Relaxed structures from a DFT study of Y on Hf's site in a stack of monoclinic HfO2(010) between Mo(110) electrodes with 5.6 more O per nm²

They can include metastable forms and reference structures, such as a clean host or a free molecule. Learned potentials proposed many of the starting structures, and made any amorphous part.

A periodic cell (Hf55Mo75O124Y), relaxed in r2SCAN:
255
Lattice="10.59 0 0 -1.6816 10.0883 0 -0.1836 -0.7258 30.254" pbc="T T T"
Mo 4.993 2.486 0.045
Mo 7.879 5.642 0.005
Mo 8.141 8.348 0.05
Mo 7.581 0.496 0.099
Mo 7.649 3.088 0.086
Mo -0.197 3.834 0.114
Mo -0.046 6.457 0.072
Mo 0.221 9.109 0.106
Mo 6.194 1.39 2.147
Mo 3.77 3.438 2.134
Mo 4.011 6.127 2.117
Mo 4.245 8.79 2.117
Mo 7.008 9.496 2.143
Mo 0.792 0.042 2.154
Mo 3.5 0.722 2.164
Mo 8.983 2.095 2.232
Mo 1.045 2.717 2.167
Mo 6.465 4.107 2.235
Mo 9.155 4.775 2.245
Mo 1.312 5.448 2.213
Mo 6.683 6.785 2.203
Mo -1.158 7.423 2.212
Mo 1.549 8.104 2.207
Mo 7.442 0.412 4.371
Mo 10.14 1.077 4.391
Mo 2.272 1.75 4.377
Mo 4.964 2.415 4.368
Mo 7.685 3.095 4.386
Mo -0.172 3.771 4.422
Mo 2.537 4.46 4.377
Mo 5.217 5.11 4.399
Mo 7.963 5.794 4.409
Mo 0.082 6.452 4.436
Mo 2.793 7.138 4.394
Mo 5.502 7.803 4.378
Mo 8.217 8.475 4.423
Mo 0.33 9.138 4.416
Mo 3.051 9.815 4.369
Mo 1.094 2.77 6.544
Mo 6.455 4.128 6.491
Mo 0.808 0.028 6.637
Mo 3.514 0.734 6.604
Mo 6.226 1.381 6.553
Mo 8.955 2.065 6.606
Mo 3.742 3.432 6.632
Mo 9.21 4.765 6.602
Mo 6.699 6.794 6.634
Mo 1.55 8.139 6.633
Mo 4.27 8.803 6.578
Mo 6.997 9.461 6.6
Mo 1.31 5.464 6.665
Mo 3.994 6.134 6.662
Mo -1.172 7.422 6.68
Mo 5.144 2.528 8.631
Mo -0.294 1.278 8.68
Mo 7.609 2.992 8.707
Mo 7.898 5.617 8.711
Mo 3.05 9.793 8.652
Mo 7.438 0.338 8.812
Mo 2.228 1.717 8.84
Mo 5.275 5.029 8.849
Mo 0.233 9.163 8.754
Mo -0.137 3.898 8.866
Mo 2.452 4.29 8.862
Mo 0.106 6.524 8.926
Mo 2.745 7.255 8.883
Mo 5.476 7.887 8.855
Mo 8.022 8.464 8.907
O 9.404 0.111 9.997
O 4.537 1.233 10.068
O 3.61 5.457 10.092
O 9.466 5.393 10.194
O -0.97 8.054 10.277
O -0.162 2.502 10.537
O 6.594 5.403 10.459
O 2.498 2.904 10.597
O 7.916 2.91 10.62
O 1.386 7.126 10.649
O 4.094 7.905 10.562
O 6.827 7.918 10.572
O 2.057 0.172 10.661
O 7.078 0.369 10.918
Hf 8.079 6.449 11.5
Hf 8.851 1.391 11.573
Hf 3.456 1.321 11.716
Y 6.275 3.636 11.815
Hf 2.928 6.452 11.754
Hf 0.24 8.578 11.938
Hf 0.959 3.472 11.974
Hf 5.475 8.746 11.989
O 2.61 4.684 12.626
O 1.988 9.608 12.566
O 7.981 4.817 12.693
O 7.197 9.762 12.715
O -1.19 7.334 12.925
O 4.802 2.269 12.989
O 2.165 2.233 13.129
O -0.424 2.26 13.057
O 6.749 7.292 13.11
O 4.111 7.378 13.115
O 7.567 2.238 13.156
O 1.475 7.28 13.203
O 0.056 4.742 13.334
O 5.265 4.81 13.413
O -0.674 9.751 13.416
O 6.251 -0.31 13.543
Hf 3.663 3.711 14.136
Hf 8.914 3.692 14.081
Hf 8.154 8.685 14.104
Hf 2.858 8.721 14.223
Hf 0.924 1.359 14.617
Hf 6.258 1.437 14.561
Hf 0.136 6.406 14.572
Hf 5.45 6.451 14.576
O 9.818 0.324 15.248
O 4.462 0.4 15.212
O 3.66 5.425 15.248
O 8.986 5.398 15.234
O 2.376 2.791 15.615
O 7.677 2.827 15.629
O 6.875 7.855 15.622
O -0.27 2.794 15.689
O 5.021 2.833 15.672
O -1.06 7.822 15.659
O 1.569 7.846 15.676
O 4.215 7.849 15.721
O 1.858 0.355 16.102
O 7.146 0.392 16.089
O 1.042 5.385 16.05
O 6.338 5.403 16.068
Hf 3.605 1.429 16.738
Hf 8.902 1.426 16.717
Hf 8.083 6.457 16.721
Hf 2.784 6.456 16.755
Hf 1.027 3.653 17.157
Hf 6.332 3.668 17.157
Hf 0.202 8.695 17.166
Hf 5.506 8.727 17.164
O 3.629 -0.326 17.824
O 8.923 -0.314 17.823
O 2.774 4.709 17.826
O 8.073 4.722 17.822
O -0.39 2.278 18.203
O 4.907 2.283 18.198
O -1.226 7.33 18.191
O 4.068 7.329 18.222
O 2.255 2.28 18.288
O 7.555 2.283 18.281
O 1.421 7.318 18.302
O 6.718 7.329 18.279
O 0.991 -0.335 18.681
O 6.28 -0.331 18.678
O 0.135 4.721 18.655
O 5.429 4.724 18.663
Hf 3.691 3.683 19.321
Hf 8.983 3.679 19.308
Hf 2.847 8.722 19.321
Hf 8.145 8.722 19.311
Hf 5.43 6.466 19.749
Hf 0.979 1.406 19.754
Hf 6.281 1.413 19.753
Hf 0.14 6.449 19.762
O 4.535 0.368 20.422
O 9.829 0.368 20.414
O 3.687 5.419 20.414
O 8.98 5.421 20.402
O 2.416 2.802 20.803
O 7.706 2.812 20.783
O 1.57 7.86 20.803
O 6.86 7.866 20.788
O -0.236 2.81 20.867
O 5.059 2.807 20.866
O 4.214 7.848 20.898
O -1.078 7.85 20.874
O 6.339 5.424 21.243
O 1.89 0.373 21.266
O 7.188 0.373 21.254
O 1.054 5.41 21.251
Hf 3.635 1.415 21.91
Hf 8.931 1.431 21.904
Hf 2.789 6.473 21.923
Hf 8.078 6.479 21.898
Hf 1.061 3.654 22.335
Hf 6.346 3.684 22.321
Hf 0.218 8.714 22.342
Hf 5.497 8.723 22.35
O 3.632 -0.307 23.044
O 8.929 -0.301 23.023
O 2.798 4.726 23.002
O 8.089 4.735 22.97
O -0.357 2.269 23.381
O 4.919 2.285 23.374
O 7.57 2.293 23.422
O -1.219 7.348 23.387
O 1.427 7.33 23.436
O 4.063 7.344 23.435
O 6.716 7.334 23.439
O 2.282 2.283 23.486
O 6.259 -0.306 23.828
O 0.158 4.725 23.811
O 5.441 4.726 23.831
O 1.026 -0.315 23.864
Hf 3.697 3.68 24.483
Hf 8.999 3.695 24.453
Hf 2.868 8.764 24.533
Hf 8.181 8.753 24.473
Hf 6.271 1.447 24.91
Hf 0.163 6.436 24.907
Hf 5.452 6.45 24.937
Hf 1.03 1.397 24.991
O 3.729 5.364 25.637
O 9.006 5.426 25.569
O 9.954 0.317 25.695
O 4.61 0.363 25.736
O 7.683 2.873 25.89
O 1.599 7.804 25.921
O 6.932 7.869 25.912
O -0.265 2.814 25.986
O 5.081 2.826 26.012
O 2.38 2.879 26
O -1.021 7.852 26.087
O 4.255 7.778 26.188
O 7.298 0.341 26.267
O 1.031 5.412 26.437
O 6.401 5.478 26.419
O 2.091 0.367 26.477
Hf 8.885 1.52 27.038
Hf 2.786 6.374 27.124
Hf 8.162 6.504 27.121
Hf 3.69 1.669 27.154
Hf 0.302 8.655 27.425
Hf 5.691 8.761 27.372
Hf 6.424 3.742 27.511
Hf 0.887 3.613 27.575
O 8.089 4.833 28.224
O 7.4 2.19 28.322
O 8.712 -0.091 28.391
O -0.443 2.23 28.487
O 2.181 2.348 28.521
O 4.735 3.061 28.504
O 2.151 4.947 28.535
O 6.813 7.385 28.486
O 1.97 7.81 28.45
O -0.883 7.214 28.654
O 3.963 0.482 28.838
O 4.225 6.072 28.826
O 1.121 -0.271 28.933
O 4.511 8.791 29.035
Mo 9.936 0.39 30.074
Mo 2.14 1.008 30.21
Mo 2.196 3.671 30.229
Mo 5.027 4.462 30.169
Mo 2.512 6.34 30.171
Mo 5.405 7.072 30.173
Mo 2.685 9.003 30.19

A periodic cell (Hf55Mo75O124Y), relaxed in r2SCAN:
255
Lattice="10.59 0 0 -1.6816 10.0883 0 -0.1836 -0.7258 30.254" pbc="T T T"
Mo 4.992 2.485 0.042
Mo 7.877 5.638 0
Mo 7.575 0.493 0.097
Mo 7.646 3.088 0.083
Mo -0.199 3.828 0.115
Mo -0.051 6.451 0.067
Mo 8.137 8.345 0.051
Mo 0.22 9.102 0.1
Mo 0.789 0.041 2.146
Mo 6.192 1.387 2.143
Mo 3.765 3.438 2.128
Mo 4.009 6.121 2.115
Mo 4.242 8.789 2.109
Mo 7.005 9.494 2.138
Mo 3.496 0.72 2.156
Mo 8.978 2.089 2.229
Mo 1.04 2.716 2.164
Mo 6.464 4.107 2.232
Mo 9.15 4.774 2.239
Mo 1.308 5.447 2.208
Mo 6.678 6.784 2.202
Mo -1.161 7.421 2.211
Mo 1.545 8.1 2.2
Mo 7.44 0.405 4.37
Mo 10.133 1.073 4.384
Mo 2.271 1.749 4.367
Mo 4.965 2.418 4.351
Mo 7.681 3.097 4.379
Mo -0.177 3.769 4.419
Mo 2.537 4.463 4.376
Mo 5.212 5.11 4.392
Mo 7.954 5.783 4.413
Mo 0.072 6.449 4.427
Mo 2.793 7.139 4.388
Mo 5.504 7.798 4.372
Mo 8.218 8.473 4.417
Mo 0.328 9.137 4.405
Mo 3.051 9.814 4.359
Mo 6.234 1.4 6.514
Mo 1.088 2.774 6.531
Mo 6.433 4.105 6.521
Mo 0.804 0.031 6.626
Mo 3.522 0.759 6.569
Mo 8.952 2.065 6.604
Mo 3.742 3.443 6.611
Mo 9.203 4.771 6.603
Mo 6.701 6.793 6.617
Mo 1.545 8.138 6.615
Mo 4.267 8.818 6.584
Mo 6.995 9.454 6.605
Mo 1.301 5.463 6.658
Mo 3.993 6.14 6.657
Mo -1.169 7.428 6.671
Mo 3.08 9.811 8.569
Mo 10.278 1.298 8.678
Mo 5.084 2.422 8.689
Mo 7.593 2.972 8.676
Mo 7.899 5.63 8.712
Mo 0.276 9.188 8.718
Mo 7.445 0.344 8.807
Mo 2.26 1.734 8.757
Mo 2.443 4.297 8.836
Mo 5.282 5.077 8.79
Mo -0.175 3.915 8.864
Mo 0.11 6.55 8.94
Mo 2.756 7.225 8.887
Mo 5.49 7.852 8.862
Mo 8.04 8.445 8.902
O 9.386 0.113 9.977
O 3.606 5.422 10.085
O 9.456 5.424 10.206
O -0.892 8.123 10.215
O -0.215 2.52 10.533
O 6.58 5.349 10.452
O 2.216 0.189 10.603
O 4.999 2.156 10.647
O 2.417 2.887 10.555
O 7.841 2.877 10.6
O 1.409 7.11 10.644
O 4.111 7.873 10.557
O 6.839 7.889 10.578
O 7.073 0.311 10.893
Hf 8.052 6.401 11.535
Hf 8.815 1.395 11.567
Hf 3.514 1.422 11.684
Hf 2.944 6.433 11.759
Y 6.215 3.589 11.861
Hf 0.289 8.616 11.925
Hf 0.94 3.456 11.969
Hf 5.48 8.73 12.002
O 2.601 4.672 12.63
O 2.03 9.658 12.552
O 7.976 4.796 12.717
O 7.201 9.754 12.701
O -1.181 7.345 12.883
O -0.428 2.249 13.053
O 2.172 2.223 13.102
O 6.754 7.279 13.122
O 4.11 7.381 13.121
O 7.563 2.22 13.164
O 4.771 2.255 13.201
O 1.481 7.306 13.188
O 0.053 4.74 13.33
O 5.232 4.831 13.416
O -0.661 9.755 13.393
O 6.27 -0.307 13.559
Hf 8.918 3.679 14.094
Hf 8.164 8.682 14.09
Hf 3.644 3.717 14.172
Hf 2.863 8.744 14.213
Hf 0.933 1.354 14.607
Hf 6.245 1.444 14.588
Hf 0.141 6.409 14.559
Hf 5.445 6.453 14.595
O 9.828 0.319 15.24
O 8.996 5.398 15.234
O 4.489 0.376 15.273
O 3.672 5.431 15.284
O 2.366 2.783 15.618
O 7.675 2.827 15.636
O -1.055 7.823 15.645
O 6.882 7.858 15.623
O -0.268 2.789 15.686
O 5.01 2.843 15.747
O 1.571 7.848 15.671
O 4.219 7.855 15.73
O 1.046 5.384 16.04
O 1.866 0.351 16.095
O 7.157 0.391 16.112
O 6.348 5.401 16.073
Hf 8.907 1.418 16.716
Hf 8.087 6.457 16.716
Hf 3.608 1.431 16.758
Hf 2.781 6.468 16.763
Hf 1.023 3.658 17.158
Hf 6.332 3.67 17.178
Hf 0.203 8.696 17.162
Hf 5.508 8.729 17.169
O 3.618 -0.323 17.847
O 8.931 -0.315 17.827
O 2.763 4.714 17.837
O 8.077 4.728 17.83
O -0.391 2.28 18.205
O 4.903 2.276 18.238
O -1.225 7.333 18.187
O 4.065 7.33 18.232
O 2.25 2.285 18.292
O 7.557 2.284 18.289
O 1.417 7.32 18.306
O 6.719 7.329 18.285
O 0.987 -0.333 18.678
O 6.281 -0.332 18.688
O 0.132 4.724 18.656
O 5.423 4.728 18.671
Hf 3.685 3.687 19.328
Hf 8.982 3.679 19.311
Hf 2.846 8.725 19.329
Hf 8.146 8.72 19.312
Hf 0.976 1.404 19.754
Hf 6.278 1.415 19.76
Hf 0.139 6.45 19.764
Hf 5.429 6.471 19.754
O 4.539 0.363 20.439
O 9.828 0.367 20.418
O 3.687 5.421 20.424
O 8.981 5.421 20.407
O 2.413 2.802 20.808
O 7.704 2.813 20.789
O 1.569 7.86 20.809
O 6.859 7.867 20.794
O -0.238 2.81 20.87
O 5.056 2.809 20.88
O 4.213 7.848 20.907
O -1.078 7.851 20.875
O 6.339 5.425 21.247
O 1.891 0.373 21.267
O 7.19 0.373 21.262
O 1.053 5.41 21.253
Hf 3.633 1.416 21.915
Hf 8.93 1.43 21.905
Hf 2.788 6.474 21.928
Hf 8.077 6.479 21.9
Hf 1.058 3.654 22.336
Hf 6.344 3.685 22.325
Hf 0.216 8.715 22.343
Hf 5.497 8.724 22.354
O 8.927 -0.3 23.029
O 2.794 4.727 23.008
O 8.087 4.737 22.975
O 3.627 -0.305 23.053
O -0.359 2.269 23.384
O 4.915 2.283 23.383
O 7.568 2.294 23.427
O -1.221 7.348 23.39
O 1.425 7.331 23.441
O 4.06 7.343 23.442
O 6.714 7.334 23.444
O 2.278 2.284 23.489
O 6.254 -0.306 23.832
O 0.154 4.725 23.813
O 5.437 4.726 23.835
O 1.021 -0.314 23.866
Hf 3.693 3.68 24.485
Hf 8.996 3.695 24.454
Hf 2.865 8.765 24.535
Hf 8.179 8.752 24.474
Hf 6.268 1.448 24.912
Hf 0.16 6.435 24.907
Hf 5.45 6.45 24.938
Hf 1.026 1.397 24.991
O 3.726 5.362 25.64
O 9.002 5.426 25.571
O 9.952 0.316 25.699
O 4.609 0.361 25.743
O 7.679 2.873 25.893
O 1.598 7.803 25.925
O 6.93 7.867 25.915
O -0.269 2.814 25.988
O 5.078 2.826 26.016
O 2.376 2.878 26.003
O -1.024 7.852 26.089
O 4.253 7.776 26.191
O 7.298 0.339 26.266
O 1.026 5.411 26.439
O 6.397 5.478 26.424
O 2.089 0.365 26.476
Hf 8.882 1.518 27.037
Hf 2.784 6.372 27.123
Hf 8.16 6.502 27.122
Hf 3.687 1.668 27.153
Hf 0.3 8.654 27.421
Hf 5.688 8.761 27.371
Hf 6.421 3.741 27.511
Hf 0.882 3.612 27.576
O 8.09 4.828 28.222
O 7.395 2.185 28.322
O 8.71 -0.093 28.39
O -0.447 2.228 28.488
O 2.176 2.344 28.521
O 4.73 3.061 28.506
O 2.152 4.943 28.534
O 6.81 7.385 28.489
O 1.965 7.806 28.456
O -0.883 7.208 28.653
O 3.958 0.482 28.839
O 4.222 6.069 28.826
O 1.117 -0.276 28.929
O 4.507 8.79 29.033
Mo 9.936 0.382 30.07
Mo 2.137 1.004 30.206
Mo 2.192 3.666 30.227
Mo 5.025 4.464 30.167
Mo 2.504 6.34 30.164
Mo 5.403 7.068 30.171
Mo 2.681 9 30.188

A periodic cell (Hf55Mo75O124Y), relaxed in r2SCAN:
255
Lattice="10.59 0 0 -1.6816 10.0883 0 -0.1836 -0.7258 30.254" pbc="T T T"
Mo 4.97 2.469 0.046
Mo 7.86 5.627 0.003
Mo 7.56 0.477 0.097
Mo 7.63 3.071 0.081
Mo -0.221 3.812 0.117
Mo -0.062 6.441 0.066
Mo 8.116 8.338 0.055
Mo 0.192 9.095 0.105
Mo 6.174 1.37 2.141
Mo 3.749 3.419 2.138
Mo 3.992 6.104 2.123
Mo 4.227 8.769 2.112
Mo 6.987 9.47 2.139
Mo 0.771 0.027 2.152
Mo 3.48 0.702 2.166
Mo 8.956 2.078 2.228
Mo 1.031 2.7 2.163
Mo 6.441 4.088 2.233
Mo 9.133 4.76 2.234
Mo 1.296 5.43 2.208
Mo 6.659 6.764 2.205
Mo -1.178 7.402 2.211
Mo 1.529 8.086 2.197
Mo 7.416 0.395 4.375
Mo 10.118 1.055 4.374
Mo 2.257 1.732 4.376
Mo 4.95 2.395 4.377
Mo 7.668 3.084 4.365
Mo -0.19 3.757 4.41
Mo 2.522 4.438 4.386
Mo 5.192 5.086 4.412
Mo 7.927 5.766 4.415
Mo 0.057 6.432 4.416
Mo 2.775 7.119 4.396
Mo 5.479 7.78 4.38
Mo 8.19 8.455 4.42
Mo 0.306 9.12 4.414
Mo 3.02 9.789 4.354
Mo 6.214 1.341 6.496
Mo 1.058 2.743 6.522
Mo 0.778 0.006 6.631
Mo 3.502 0.728 6.61
Mo 8.935 2.053 6.564
Mo 6.409 4.085 6.559
Mo 9.198 4.773 6.57
Mo 6.679 6.758 6.639
Mo 1.52 8.114 6.592
Mo 4.268 8.766 6.588
Mo 6.973 9.452 6.612
Mo 3.735 3.399 6.69
Mo 1.284 5.438 6.657
Mo 3.987 6.095 6.68
Mo -1.19 7.419 6.677
Mo 7.634 2.949 8.584
Mo 3.02 9.736 8.607
Mo 10.221 1.314 8.682
Mo 7.888 5.574 8.739
Mo 2.114 1.706 8.812
Mo 5.193 2.346 8.782
Mo 2.368 4.325 8.812
Mo 5.462 7.8 8.831
Mo 0.238 9.165 8.753
Mo 7.473 0.451 8.87
Mo -0.238 3.903 8.874
Mo 5.298 4.981 8.921
Mo 0.092 6.539 8.924
Mo 2.696 7.218 8.858
Mo 7.979 8.434 8.897
O 9.413 0.08 9.992
O 3.448 5.545 10.008
O 4.66 0.913 10.145
O 9.486 5.415 10.2
O -0.99 8.083 10.287
O 4.828 3.455 10.364
O 2.324 2.858 10.538
O 6.68 5.395 10.501
O 2.078 0.218 10.644
O -0.4 2.639 10.607
O 4.093 7.899 10.56
O 6.813 7.9 10.573
O 1.346 7.148 10.668
O 7.108 0.35 10.975
Hf 8.145 6.505 11.493
Hf 8.839 1.322 11.588
Hf 3.542 1.451 11.642
Hf 2.908 6.477 11.749
Y 6.325 3.695 11.88
Hf 0.27 8.661 11.937
Hf 0.94 3.463 11.996
Hf 5.484 8.703 11.988
O 2.646 4.686 12.591
O 8.117 4.812 12.64
O 1.969 9.733 12.601
O 7.264 9.74 12.683
O -1.145 7.36 12.939
O -0.397 2.24 13.084
O 7.608 2.249 13.063
O 2.189 2.262 13.132
O 4.842 2.274 13.052
O 6.783 7.289 13.122
O 4.125 7.383 13.114
O 1.504 7.34 13.197
O 1.019 -0.319 13.437
O 0.122 4.749 13.373
O 5.314 4.814 13.45
O 6.295 -0.306 13.547
Hf 3.674 3.723 14.139
Hf 8.969 3.706 14.086
Hf 8.191 8.688 14.128
Hf 2.872 8.764 14.203
Hf 6.272 1.451 14.549
Hf 0.958 1.376 14.617
Hf 0.167 6.442 14.573
Hf 5.465 6.474 14.592
O 9.836 0.337 15.249
O 4.514 0.413 15.239
O 3.669 5.444 15.24
O 9.006 5.423 15.221
O 2.4 2.807 15.622
O 7.693 2.83 15.58
O 6.893 7.868 15.63
O -0.249 2.811 15.697
O 5.04 2.849 15.69
O -1.041 7.84 15.668
O 1.589 7.869 15.669
O 4.231 7.868 15.723
O 1.888 0.367 16.106
O 7.165 0.408 16.092
O 1.053 5.41 16.063
O 6.353 5.42 16.079
Hf 3.629 1.443 16.746
Hf 8.918 1.435 16.715
Hf 8.102 6.465 16.726
Hf 2.801 6.475 16.754
Hf 1.046 3.671 17.161
Hf 6.344 3.679 17.158
Hf 0.224 8.712 17.174
Hf 5.52 8.744 17.166
O 3.646 -0.313 17.835
O 8.941 -0.302 17.823
O 2.795 4.723 17.824
O 8.1 4.723 17.809
O -0.374 2.286 18.206
O 4.922 2.292 18.209
O -1.21 7.338 18.195
O 4.084 7.34 18.224
O 2.27 2.294 18.292
O 7.568 2.294 18.27
O 1.438 7.33 18.303
O 6.735 7.339 18.281
O 1.003 -0.324 18.682
O 6.296 -0.321 18.682
O 0.153 4.728 18.662
O 5.448 4.731 18.664
Hf 3.703 3.692 19.326
Hf 8.998 3.684 19.31
Hf 2.862 8.729 19.328
Hf 8.157 8.73 19.313
Hf 5.443 6.476 19.75
Hf 0.99 1.416 19.755
Hf 6.292 1.424 19.754
Hf 0.152 6.459 19.764
O 4.549 0.374 20.428
O 9.839 0.375 20.415
O 3.698 5.427 20.414
O 8.988 5.428 20.398
O 2.425 2.808 20.805
O 7.715 2.816 20.779
O 1.58 7.866 20.805
O 6.869 7.872 20.79
O -0.228 2.816 20.869
O 5.067 2.814 20.869
O -1.069 7.857 20.875
O 4.224 7.854 20.9
O 6.346 5.43 21.244
O 1.899 0.378 21.267
O 7.197 0.378 21.256
O 1.06 5.416 21.254
Hf 3.641 1.417 21.912
Hf 8.938 1.433 21.905
Hf 2.796 6.476 21.926
Hf 8.085 6.482 21.898
Hf 1.066 3.658 22.338
Hf 6.351 3.689 22.323
Hf 0.224 8.719 22.345
Hf 5.503 8.727 22.353
O 3.635 -0.304 23.048
O 8.933 -0.298 23.025
O 2.802 4.728 23.003
O 8.095 4.738 22.969
O -0.354 2.27 23.382
O 4.922 2.286 23.376
O 7.572 2.295 23.421
O -1.215 7.348 23.388
O 1.431 7.332 23.439
O 4.067 7.344 23.436
O 6.72 7.335 23.441
O 2.284 2.285 23.487
O 6.258 -0.305 23.827
O 0.158 4.726 23.811
O 5.442 4.726 23.831
O 1.025 -0.314 23.864
Hf 3.698 3.678 24.485
Hf 9 3.694 24.455
Hf 2.869 8.761 24.536
Hf 8.183 8.75 24.476
Hf 6.27 1.447 24.91
Hf 0.164 6.436 24.908
Hf 5.454 6.449 24.938
Hf 1.029 1.396 24.992
O 3.73 5.36 25.637
O 9.006 5.424 25.571
O 9.952 0.314 25.696
O 4.609 0.359 25.737
O 7.68 2.87 25.889
O 1.599 7.799 25.924
O 6.931 7.865 25.915
O -0.27 2.811 25.986
O 5.077 2.823 26.011
O 2.377 2.875 26.001
O -1.022 7.85 26.085
O 4.251 7.773 26.185
O 7.295 0.333 26.263
O 1.031 5.403 26.433
O 6.399 5.471 26.418
O 2.087 0.36 26.476
Hf 8.877 1.513 27.034
Hf 2.781 6.363 27.125
Hf 8.16 6.498 27.123
Hf 3.683 1.662 27.152
Hf 0.3 8.648 27.428
Hf 5.683 8.754 27.373
Hf 6.417 3.737 27.513
Hf 0.876 3.606 27.579
O 8.083 4.825 28.225
O 7.388 2.178 28.317
O 8.7 -0.099 28.39
O -0.456 2.223 28.485
O 2.168 2.338 28.52
O 4.725 3.045 28.502
O 2.128 4.94 28.542
O 6.8 7.373 28.486
O 1.966 7.794 28.451
O -0.888 7.197 28.642
O 3.94 0.467 28.835
O 4.209 6.053 28.822
O 1.1 -0.283 28.926
O 4.495 8.775 29.032
Mo 9.922 0.372 30.07
Mo 2.123 0.995 30.203
Mo 2.189 3.657 30.237
Mo 5.011 4.442 30.167
Mo 2.491 6.327 30.171
Mo 5.389 7.052 30.169
Mo 2.664 8.987 30.188
